Relaxed structures from a DFT study of one Mn atom on free-standing pristine monolayer 1H-WSe2

They can include metastable forms and reference structures, such as a clean host or a free molecule. Learned potentials proposed many of the starting structures, and made any amorphous part.

A slab (MnSe54W27, net moment 1 μB), relaxed in r2SCAN+rVV10:
82
Lattice="14.8463 8.5715 0 -14.8463 8.5715 0 0 0 17" pbc="T T F"
Se -1.657 0.956 5.943
Se -6.608 3.814 5.938
Se -3.305 3.81 5.941
Se -4.953 6.669 5.933
Se -1.651 6.663 5.933
Se 1.649 6.657 5.938
Se 4.948 6.663 5.933
Se 8.25 6.669 5.933
Se -9.893 9.527 5.943
Se -6.597 9.528 5.941
Se -3.297 9.525 5.933
Se 0.001 9.52 5.941
Se 3.296 9.52 5.941
Se 6.594 9.525 5.933
Se 9.894 9.528 5.941
Se -8.245 12.381 5.941
Se -4.941 12.386 5.938
Se 1.648 12.375 5.944
Se -0.002 3.795 5.953
Se 3.299 3.795 5.953
Se -11.566 6.677 6.002
Se -8.261 6.675 5.953
Se 11.558 6.675 5.952
Se -13.198 9.503 6.001
Se -1.638 12.387 5.952
Se 4.935 12.387 5.952
Se 0.017 15.248 6.002
W -3.303 1.906 7.611
W -0.041 1.901 7.627
W -8.251 4.763 7.613
W -4.956 4.767 7.601
W -1.654 4.766 7.604
W 1.648 4.76 7.613
W 4.951 4.766 7.604
W 8.253 4.767 7.601
W -6.595 7.62 7.604
W -3.3 7.619 7.598
W -0.002 7.611 7.601
W 3.299 7.611 7.601
W 6.597 7.619 7.598
W 9.891 7.62 7.604
W -9.882 7.656 7.627
W 13.179 7.656 7.627
W -11.508 10.472 7.627
W -8.247 10.478 7.611
W -4.943 10.48 7.601
W -1.652 10.471 7.605
W 1.648 10.474 7.611
W 4.949 10.471 7.605
W 8.239 10.48 7.601
W -3.298 13.334 7.613
W 0.021 13.3 7.628
W 3.276 13.3 7.628
W -13.198 7.619 7.694
Se -1.683 0.971 9.309
Se 1.648 1.023 9.321
Se -6.598 3.809 9.27
Se -3.31 3.819 9.269
Se -0.012 3.824 9.277
Se 3.309 3.824 9.277
Se 6.606 3.819 9.269
Se -11.488 6.631 9.32
Se -8.232 6.669 9.277
Se -4.946 6.669 9.267
Se -1.655 6.669 9.267
Se 1.648 6.668 9.271
Se 4.952 6.669 9.267
Se 8.243 6.669 9.267
Se 11.529 6.669 9.277
Se -9.867 9.542 9.309
Se -6.587 9.527 9.269
Se -3.3 9.519 9.267
Se -0.004 9.511 9.269
Se 3.302 9.511 9.269
Se 6.597 9.519 9.267
Se 9.884 9.527 9.268
Se 1.648 12.345 9.309
Se -4.951 12.38 9.27
Se -1.659 12.364 9.278
Se 4.955 12.364 9.278
Se -0.062 15.202 9.32
Mn 1.648 16.189 11.067

A slab (MnSe54W27, net moment 3 μB), relaxed in r2SCAN+rVV10:
82
Lattice="14.8463 8.5715 0 -14.8463 8.5715 0 0 0 17" pbc="T T F"
Se -1.643 0.948 5.784
Se 1.641 0.948 5.786
Se -6.604 3.812 5.765
Se -3.304 3.81 5.766
Se -0.001 3.799 5.781
Se 3.301 3.81 5.766
Se 6.602 3.812 5.765
Se -11.557 6.672 5.781
Se -8.256 6.67 5.769
Se -4.952 6.668 5.764
Se -1.651 6.659 5.769
Se 1.649 6.659 5.769
Se 4.949 6.668 5.764
Se 8.253 6.67 5.769
Se 11.555 6.672 5.781
Se -9.897 9.527 5.766
Se -6.598 9.525 5.764
Se -3.3 9.522 5.763
Se -0.001 9.518 5.765
Se 3.298 9.522 5.764
Se 6.596 9.525 5.764
Se 9.894 9.527 5.765
Se -4.944 12.385 5.769
Se -1.649 12.378 5.765
Se 1.647 12.378 5.765
Se 4.941 12.385 5.769
Se -0.001 15.247 5.784
W -3.309 1.91 7.425
W 3.308 1.91 7.426
W -8.252 4.764 7.432
W -4.954 4.765 7.431
W -1.657 4.757 7.438
W 1.654 4.757 7.439
W 4.952 4.765 7.431
W 8.25 4.764 7.432
W -9.9 7.627 7.439
W -6.6 7.621 7.431
W -3.302 7.618 7.431
W -0.001 7.616 7.432
W 3.299 7.618 7.431
W 6.598 7.62 7.431
W 9.898 7.627 7.438
W -8.244 10.478 7.431
W -4.949 10.476 7.431
W -1.651 10.471 7.431
W 1.649 10.471 7.431
W 4.946 10.476 7.431
W 8.242 10.479 7.431
W -3.293 13.331 7.438
W -0.001 13.323 7.424
W 3.291 13.33 7.438
W -0.002 1.901 7.461
W -13.202 7.621 7.461
W 13.2 7.621 7.461
Se -1.646 0.95 9.138
Se 1.645 0.95 9.137
Se -6.604 3.812 9.097
Se -3.311 3.811 9.102
Se -0.001 3.821 9.113
Se 3.308 3.812 9.103
Se 6.602 3.812 9.097
Se -11.538 6.661 9.113
Se -8.248 6.669 9.098
Se -4.951 6.669 9.098
Se -1.654 6.667 9.098
Se 1.651 6.667 9.098
Se 4.949 6.669 9.098
Se 8.246 6.669 9.098
Se 11.536 6.661 9.113
Se -9.892 9.532 9.103
Se -6.597 9.524 9.098
Se -3.301 9.522 9.097
Se -0.001 9.519 9.097
Se 3.299 9.522 9.097
Se 6.595 9.524 9.097
Se 9.89 9.532 9.102
Se -4.948 12.379 9.098
Se -1.647 12.371 9.102
Se 1.645 12.371 9.102
Se 4.946 12.379 9.098
Se -0.001 15.243 9.138
Mn 0.002 0.002 11.237

A slab (MnSe54W27, net moment 3 μB), relaxed in r2SCAN+rVV10:
82
Lattice="14.8463 8.5715 0 -14.8463 8.5715 0 0 0 17" pbc="T T F"
Se -6.582 3.801 5.937
Se -3.288 3.802 5.936
Se 3.321 3.8 5.944
Se 1.67 6.643 5.949
Se -8.238 6.66 5.935
Se -4.934 6.655 5.937
Se 4.972 6.655 5.939
Se 8.275 6.66 5.935
Se -9.889 9.52 5.948
Se -6.582 9.515 5.931
Se -3.281 9.509 5.93
Se 0.018 9.502 5.935
Se 3.318 9.509 5.931
Se 6.62 9.514 5.931
Se -8.228 12.374 5.939
Se -4.927 12.371 5.931
Se -1.629 12.366 5.938
Se 1.666 12.365 5.938
Se 4.964 12.371 5.931
Se 0.018 15.22 5.94
Se 3.304 15.233 5.949
Se -1.613 0.95 5.996
Se 1.651 0.952 5.998
Se 0.021 3.777 5.997
Se -1.631 6.639 5.951
Se 9.93 9.521 5.951
Se -3.267 15.233 5.951
W -3.292 1.933 7.623
W -1.672 4.74 7.621
W -4.933 4.752 7.607
W 1.706 4.752 7.627
W 4.969 4.751 7.609
W -9.881 7.61 7.61
W -6.586 7.612 7.598
W -3.284 7.611 7.601
W 0.021 7.605 7.611
W 3.321 7.611 7.603
W 6.624 7.612 7.599
W 9.917 7.607 7.611
W -11.508 10.497 7.626
W -8.225 10.466 7.603
W -4.93 10.464 7.596
W -1.632 10.457 7.599
W 1.669 10.457 7.599
W 4.968 10.465 7.596
W 8.261 10.466 7.601
W -6.572 13.326 7.599
W -3.282 13.317 7.602
W 0.018 13.319 7.608
W 3.319 13.317 7.602
W 6.61 13.324 7.598
W -1.607 16.148 7.625
W 1.644 16.147 7.623
W 0.017 1.893 7.689
Se -3.312 3.817 9.307
Se 3.347 3.814 9.305
Se 0.025 3.865 9.318
Se -8.228 6.654 9.267
Se -4.939 6.664 9.265
Se -1.641 6.665 9.271
Se 1.679 6.672 9.278
Se 4.977 6.664 9.267
Se 8.266 6.655 9.269
Se -13.117 9.482 9.314
Se -9.859 9.513 9.277
Se -6.575 9.514 9.265
Se -3.284 9.513 9.265
Se 0.018 9.513 9.268
Se 3.322 9.515 9.265
Se 6.614 9.515 9.265
Se 9.902 9.516 9.272
Se 13.156 9.476 9.32
Se -8.217 12.373 9.267
Se -4.93 12.365 9.265
Se -1.634 12.357 9.267
Se 1.671 12.357 9.266
Se 4.967 12.365 9.265
Se 8.255 12.373 9.266
Se -3.287 15.211 9.274
Se 0.019 15.191 9.306
Se 3.324 15.212 9.274
Mn 0.027 1.895 11.07

A slab (MnSe54W27, net moment 1 μB), relaxed in r2SCAN+rVV10:
82
Lattice="14.8463 8.5715 0 -14.8463 8.5715 0 0 0 17" pbc="T T F"
Se -3.325 9.507 6.531
Se 0.003 9.496 6.536
Se 3.325 9.498 6.547
Se -4.979 12.366 6.548
Se 3.264 3.781 6.643
Se 6.573 3.802 6.582
Se -1.66 6.649 6.587
Se 1.653 6.647 6.588
Se 4.963 6.645 6.574
Se -8.29 6.66 6.588
Se -4.975 6.66 6.551
Se 8.276 6.678 6.612
Se -9.964 9.517 6.627
Se -6.642 9.517 6.552
Se 6.628 9.511 6.583
Se 1.671 12.342 6.571
Se -1.661 12.355 6.561
Se 4.947 12.372 6.575
Se 8.247 12.359 6.591
Se -3.338 15.214 6.567
Se 3.264 15.24 6.637
Se -3.285 3.789 6.673
Se -0.02 3.814 6.671
Se 9.967 9.535 6.678
Se 0.048 15.164 6.657
Se 1.531 0.947 6.876
Se 13.237 9.484 6.979
W -6.619 7.621 8.224
W -3.329 7.629 8.218
W -0.004 7.629 8.232
W 3.319 7.616 8.232
W -1.664 10.435 8.199
W 1.664 10.426 8.212
W -8.264 10.466 8.247
W -4.973 10.46 8.207
W 4.957 10.458 8.231
W -6.607 13.312 8.24
W -3.338 13.291 8.231
W 6.59 13.319 8.246
W 3.313 1.921 8.347
W -4.981 4.798 8.254
W -1.648 4.818 8.327
W 1.641 4.798 8.31
W 4.943 4.763 8.264
W -9.917 7.602 8.29
W 6.597 7.611 8.252
W 9.923 7.603 8.308
W 8.247 10.462 8.279
W 0.015 13.226 8.254
W 3.31 13.303 8.266
W -1.635 15.897 8.334
W -3.352 1.98 8.434
W 1.674 16.056 8.43
W -0.025 2.148 8.573
Se 8.232 6.637 9.922
Se -8.234 6.653 9.913
Se -4.979 6.709 9.901
Se 1.666 6.738 9.919
Se 4.952 6.671 9.918
Se -1.678 6.76 9.922
Mn 14.542 8.59 9.886
Se -6.603 9.517 9.892
Se -3.323 9.522 9.875
Se -0.007 9.521 9.883
Se 3.313 9.507 9.894
Se 6.583 9.509 9.92
Se -4.974 12.335 9.898
Se -1.691 12.29 9.883
Se 1.681 12.274 9.906
Se 4.963 12.343 9.914
Se -8.248 12.371 9.914
Se 8.229 12.387 9.923
Se 3.32 3.859 9.972
Se -3.378 3.974 9.986
Se -9.856 9.512 9.959
Se 9.838 9.505 10.001
Se -3.34 15.132 9.981
Se 3.371 15.151 10.012
Se 0.015 4.067 10.111
Se -13.054 9.577 10.144
Se 0.045 14.89 10.134
Se -1.862 1.502 10.469

A slab (MnSe54W27, net moment 1 μB), relaxed in r2SCAN+rVV10:
82
Lattice="14.8463 8.5715 0 -14.8463 8.5715 0 0 0 17" pbc="T T F"
Se -0.001 4.002 6.724
Se -11.382 6.571 6.724
Se 11.38 6.571 6.724
Se -6.572 3.794 6.837
Se -3.289 3.828 6.835
Se 3.287 3.829 6.835
Se 6.571 3.794 6.836
Se -8.191 6.644 6.832
Se 8.189 6.644 6.832
Se -4.932 6.669 6.827
Se -1.66 6.728 6.832
Se 1.658 6.728 6.832
Se 4.93 6.669 6.827
Se -9.888 9.505 6.835
Se -6.606 9.508 6.827
Se -3.311 9.538 6.827
Se 3.309 9.538 6.827
Se 6.604 9.507 6.827
Se 9.886 9.505 6.835
Se -0.001 9.555 6.836
Se -4.998 12.342 6.832
Se 4.996 12.342 6.832
Se -1.673 12.382 6.835
Se 1.67 12.382 6.835
Se -1.668 0.963 6.882
Se 1.666 0.963 6.882
Se -0.001 15.219 6.882
Mn -0.001 0 8.485
W -3.342 1.929 8.5
W 3.34 1.929 8.499
W -0.001 2.309 8.498
W -8.213 4.741 8.501
W 8.211 4.741 8.501
W -4.93 4.772 8.501
W -1.633 4.83 8.5
W 1.63 4.83 8.5
W 4.928 4.772 8.5
W -12.847 7.417 8.498
W 12.845 7.417 8.499
W -9.849 7.569 8.5
W -6.57 7.612 8.501
W -3.308 7.649 8.501
W 3.306 7.649 8.501
W 6.568 7.612 8.501
W 9.847 7.569 8.501
W -0.001 7.66 8.5
W -8.25 10.454 8.5
W -4.971 10.454 8.501
W -1.67 10.489 8.501
W 1.668 10.489 8.5
W 4.969 10.454 8.501
W 8.248 10.454 8.501
W -3.368 13.315 8.501
W -0.001 13.286 8.499
W 3.366 13.315 8.5
Se -1.665 0.961 10.11
Se 1.663 0.961 10.109
Se -0.001 15.223 10.11
Se -6.572 3.794 10.165
Se -3.288 3.827 10.165
Se 3.286 3.827 10.165
Se 6.57 3.794 10.165
Se -8.192 6.645 10.169
Se 8.19 6.645 10.17
Se -4.932 6.669 10.174
Se -1.66 6.727 10.169
Se 1.658 6.727 10.169
Se 4.93 6.669 10.174
Se -9.889 9.505 10.165
Se -6.607 9.508 10.174
Se -3.311 9.538 10.174
Se 3.308 9.538 10.174
Se 6.604 9.508 10.175
Se 9.887 9.505 10.166
Se -0.001 9.555 10.165
Se -4.998 12.343 10.169
Se 4.995 12.343 10.169
Se -1.672 12.383 10.165
Se 1.67 12.383 10.165
Se -0.001 4 10.276
Se -11.384 6.572 10.275
Se 11.381 6.572 10.276

A slab (MnSe54W27, net moment 1 μB), relaxed in r2SCAN+rVV10:
82
Lattice="14.8463 8.5715 0 -14.8463 8.5715 0 0 0 17" pbc="T T F"
Se -6.568 3.795 6.746
Se 3.287 3.795 6.746
Se -4.922 6.647 6.745
Se 1.64 6.647 6.746
Se -11.544 6.667 6.707
Se -8.234 6.658 6.692
Se -1.641 6.675 6.743
Se 4.952 6.658 6.692
Se 8.262 6.667 6.707
Se 11.559 6.684 6.746
Se -13.176 9.511 6.744
Se -9.897 9.52 6.707
Se -6.587 9.515 6.676
Se -3.288 9.51 6.707
Se 0.006 9.51 6.707
Se 3.306 9.515 6.676
Se 6.615 9.52 6.707
Se 9.894 9.511 6.744
Se -8.243 12.375 6.676
Se -4.939 12.379 6.676
Se -1.641 12.382 6.692
Se 1.657 12.379 6.676
Se 4.961 12.375 6.676
Se 0.005 15.256 6.746
Se -1.641 0.992 7.002
Se -3.252 3.781 7.001
Se -0.03 3.781 7.001
W -8.226 10.474 8.348
W -4.95 10.481 8.348
W 1.668 10.481 8.348
W 4.944 10.474 8.348
W -6.593 13.314 8.348
W 3.312 13.314 8.348
W 4.977 4.752 8.364
W -13.158 7.606 8.418
W -9.876 7.606 8.363
W -6.596 7.632 8.364
W -3.282 7.643 8.417
W 0 7.643 8.418
W 3.314 7.632 8.364
W 6.594 7.606 8.363
W 9.876 7.606 8.418
W -11.517 10.448 8.418
W 8.235 10.448 8.418
W -1.641 10.485 8.363
W -3.304 13.313 8.364
W 0.022 13.313 8.364
W 6.588 13.324 8.364
W -5.013 4.798 8.458
W 1.731 4.798 8.459
W -1.641 16.101 8.459
W 0.201 1.789 8.608
W -1.642 4.977 8.608
W 11.364 10.36 8.608
Mn -1.641 2.851 9.826
Se 8.214 6.618 10.038
Se -8.24 6.661 10.028
Se 4.958 6.661 10.028
Se -9.83 9.503 10.038
Se -6.59 9.537 10.022
Se 3.308 9.537 10.022
Se 6.548 9.503 10.038
Se -3.306 9.577 10.038
Se 0.024 9.577 10.038
Se -8.223 12.367 10.022
Se -4.956 12.366 10.022
Se -1.641 12.375 10.028
Se 1.674 12.366 10.022
Se 4.941 12.367 10.022
Se 3.351 15.19 10.038
Se 3.398 3.802 10.076
Se -4.983 6.74 10.075
Se 1.701 6.74 10.076
Se 8.167 12.373 10.075
Se -3.337 15.156 10.076
Se 0.055 15.156 10.076
Se -1.641 6.856 10.197
Se -13.019 9.421 10.197
Se 9.737 9.421 10.197
Se -3.555 3.956 10.324
Se 0.273 3.956 10.323
Se 13.206 9.213 10.324

A slab (MnSe54W27, net moment 1 μB), relaxed in r2SCAN+rVV10:
82
Lattice="14.8463 8.5715 0 -14.8463 8.5715 0 0 0 17" pbc="T T F"
Se -1.651 6.874 6.725
Se -13.019 9.42 6.725
Se 9.717 9.42 6.724
Se -3.348 3.837 6.825
Se 0.046 3.837 6.825
Se 3.321 3.79 6.841
Se 8.196 6.624 6.847
Se -4.944 6.696 6.841
Se 1.642 6.696 6.841
Se 11.517 6.657 6.841
Se -9.836 9.501 6.847
Se -6.583 9.529 6.846
Se 3.281 9.529 6.846
Se 6.535 9.501 6.847
Se 13.196 9.47 6.824
Se -3.311 9.589 6.848
Se 0.01 9.589 6.847
Se -8.253 12.364 6.846
Se -4.963 12.393 6.846
Se 1.661 12.393 6.846
Se 4.952 12.364 6.846
Se 8.224 12.361 6.841
Se 0.028 15.229 6.841
Se 3.349 15.196 6.847
Se -8.224 6.652 6.852
Se 4.923 6.652 6.852
Se -1.651 12.41 6.852
Mn -1.651 2.857 8.278
W 0.345 1.705 8.479
W 4.948 4.74 8.515
W -4.993 4.787 8.493
W 1.691 4.787 8.493
W -1.651 5.162 8.479
W -13.131 7.602 8.507
W -9.864 7.599 8.517
W -6.581 7.63 8.515
W 3.28 7.63 8.515
W 6.563 7.599 8.517
W 9.83 7.602 8.507
W -3.282 7.685 8.507
W -0.019 7.685 8.507
W 11.2 10.276 8.479
W -11.5 10.428 8.507
W 8.199 10.428 8.507
W -8.22 10.469 8.52
W -4.958 10.505 8.52
W -1.651 10.516 8.517
W 1.657 10.505 8.52
W 4.919 10.469 8.52
W -6.62 13.312 8.52
W -3.319 13.344 8.515
W 0.018 13.344 8.515
W 3.319 13.312 8.52
W 6.597 13.312 8.515
W -1.651 16.141 8.492
Se -1.651 0.959 10.06
Se -3.295 3.807 10.06
Se -0.006 3.807 10.06
Se 3.298 3.792 10.171
Se 8.205 6.634 10.184
Se -8.222 6.651 10.181
Se -4.935 6.675 10.171
Se 1.633 6.675 10.171
Se 4.92 6.651 10.181
Se 11.531 6.676 10.171
Se -9.849 9.504 10.184
Se -6.582 9.524 10.193
Se 3.281 9.523 10.193
Se 6.548 9.504 10.184
Se -3.308 9.577 10.184
Se 0.007 9.577 10.184
Se -8.258 12.366 10.193
Se -4.958 12.396 10.193
Se -1.651 12.413 10.181
Se 1.657 12.396 10.193
Se 4.957 12.366 10.193
Se 8.247 12.364 10.171
Se 0.014 15.247 10.171
Se 3.34 15.205 10.184
Se -1.651 6.836 10.275
Se -13.051 9.439 10.275
Se 9.75 9.439 10.276

A slab (MnSe54W27, net moment 1 μB), relaxed in r2SCAN+rVV10:
82
Lattice="14.8463 8.5715 0 -14.8463 8.5715 0 0 0 17" pbc="T T F"
Se 12.672 9.22 6.343
Se -3.292 3.868 6.924
Se 9.728 9.479 6.911
Se -3.423 15.112 6.911
Se 0.055 15.214 6.924
Se 8.156 6.613 7.01
Se -11.493 6.651 7.01
Se -8.238 6.654 7.01
Se -4.958 6.68 6.978
Se -1.636 6.72 7.01
Se 1.658 6.719 7.04
Se -9.847 9.504 7.04
Se -6.61 9.523 7.034
Se -3.318 9.543 6.99
Se -0.005 9.538 7.011
Se 3.293 9.514 7.034
Se 6.541 9.476 7.009
Se -5.018 12.354 7.009
Se -1.679 12.369 6.962
Se 1.658 12.365 6.978
Se 4.956 12.354 6.99
Se 8.223 12.36 6.961
Se 6.529 3.793 7.089
Se 0.021 3.864 7.141
Se 4.9 6.614 7.089
Se -13.138 9.514 7.14
Se 3.228 3.768 7.245
Mn -0.591 1.562 7.66
W 13.139 7.604 8.424
W 11.506 10.432 8.424
W -4.962 4.745 8.609
W 9.85 7.591 8.599
W 8.205 10.459 8.64
W -3.335 13.303 8.64
W -0.021 13.329 8.61
W -1.691 4.845 8.694
W -9.85 7.598 8.711
W -6.586 7.6 8.675
W -3.313 7.647 8.652
W 3.285 7.647 8.741
W 6.564 7.6 8.711
W 0.006 7.67 8.711
W -8.23 10.449 8.741
W -4.952 10.474 8.682
W -1.668 10.497 8.655
W 1.639 10.495 8.675
W 4.945 10.473 8.682
W -6.631 13.312 8.711
W 3.317 13.306 8.652
W 6.608 13.306 8.655
W 1.701 16.112 8.694
W 4.923 4.747 8.793
W 1.568 4.984 8.841
W -11.395 10.293 8.841
W 0.868 2.405 9.275
Se -1.456 1.063 9.958
Se -3.323 3.716 10.216
Se 11.574 6.715 10.218
Se 9.953 9.522 10.218
Se -0.092 15.263 10.216
Se -8.204 6.611 10.348
Se -4.935 6.626 10.311
Se 8.26 6.673 10.344
Se -1.704 6.75 10.347
Se -3.299 9.538 10.335
Se -0.026 9.588 10.348
Se -1.66 12.408 10.306
Se 1.622 12.412 10.311
Se 4.962 12.373 10.335
Se 8.267 12.357 10.306
Se 3.345 15.148 10.347
Se 3.221 3.764 10.439
Se 4.936 6.679 10.421
Se -6.55 9.489 10.366
Se 6.6 9.524 10.351
Se 3.294 9.582 10.366
Se -8.243 12.363 10.421
Se -4.947 12.382 10.352
Se 1.642 6.843 10.484
Se -9.748 9.428 10.484
Se -0.123 4.157 10.657
Se -12.957 9.243 10.657

A slab (MnSe54W27, net moment 3 μB), relaxed in r2SCAN+rVV10:
82
Lattice="14.8463 8.5715 0 -14.8463 8.5715 0 0 0 17" pbc="T T F"
Se 1.621 6.86 6.74
Se -9.725 9.382 6.729
Se -0.054 4.014 6.811
Se -8.187 6.583 6.829
Se -4.933 6.634 6.831
Se 4.884 6.617 6.836
Se 8.171 6.604 6.835
Se 11.49 6.65 6.834
Se -1.679 6.832 6.763
Se -13.092 9.4 6.822
Se 9.743 9.42 6.75
Se -6.562 9.487 6.832
Se 6.542 9.477 6.833
Se -3.324 9.565 6.829
Se -0.026 9.616 6.827
Se 3.29 9.559 6.831
Se -8.31 12.329 6.836
Se 8.261 12.323 6.829
Se -4.994 12.377 6.823
Se -1.687 12.41 6.835
Se 1.651 12.397 6.835
Se 4.965 12.354 6.821
Se -0.009 15.209 6.818
Se 3.352 15.183 6.834
Se -3.272 3.746 6.908
Se 3.168 3.704 6.917
Se 13.128 9.491 6.898
Mn -1.212 2.583 8.499
W 1.272 2.606 8.5
W -4.958 4.729 8.5
W 4.889 4.711 8.5
W -1.674 5.068 8.499
W 1.577 5.144 8.5
W -9.804 7.553 8.5
W -6.565 7.576 8.5
W 6.529 7.569 8.5
W 9.802 7.586 8.5
W -3.314 7.661 8.5
W -0.028 7.725 8.5
W 3.265 7.658 8.5
W -11.244 10.151 8.5
W 11.281 10.253 8.5
W -8.223 10.406 8.5
W 8.203 10.411 8.5
W -4.961 10.488 8.5
W -1.681 10.521 8.5
W 1.64 10.51 8.5
W 4.934 10.473 8.5
W -6.658 13.278 8.5
W -3.361 13.33 8.5
W -0.016 13.338 8.5
W 3.335 13.302 8.5
W 6.623 13.264 8.5
W -1.657 16.096 8.5
W 1.66 16.066 8.5
Se -3.272 3.746 10.091
Se 3.168 3.704 10.083
Se 13.129 9.492 10.101
Se -0.054 4.014 10.187
Se -8.187 6.583 10.171
Se -4.933 6.634 10.169
Se 4.885 6.617 10.164
Se 8.171 6.604 10.165
Se 11.49 6.65 10.165
Se -1.679 6.832 10.237
Se -13.091 9.4 10.178
Se 9.743 9.42 10.249
Se -6.562 9.487 10.168
Se 6.543 9.477 10.167
Se -3.324 9.564 10.17
Se -0.026 9.616 10.173
Se 3.289 9.559 10.17
Se -8.31 12.329 10.164
Se 8.262 12.323 10.171
Se -4.994 12.377 10.177
Se -1.687 12.41 10.165
Se 1.65 12.398 10.165
Se 4.965 12.354 10.18
Se -0.01 15.21 10.182
Se 3.351 15.184 10.166
Se 1.621 6.859 10.26
Se -9.724 9.382 10.271
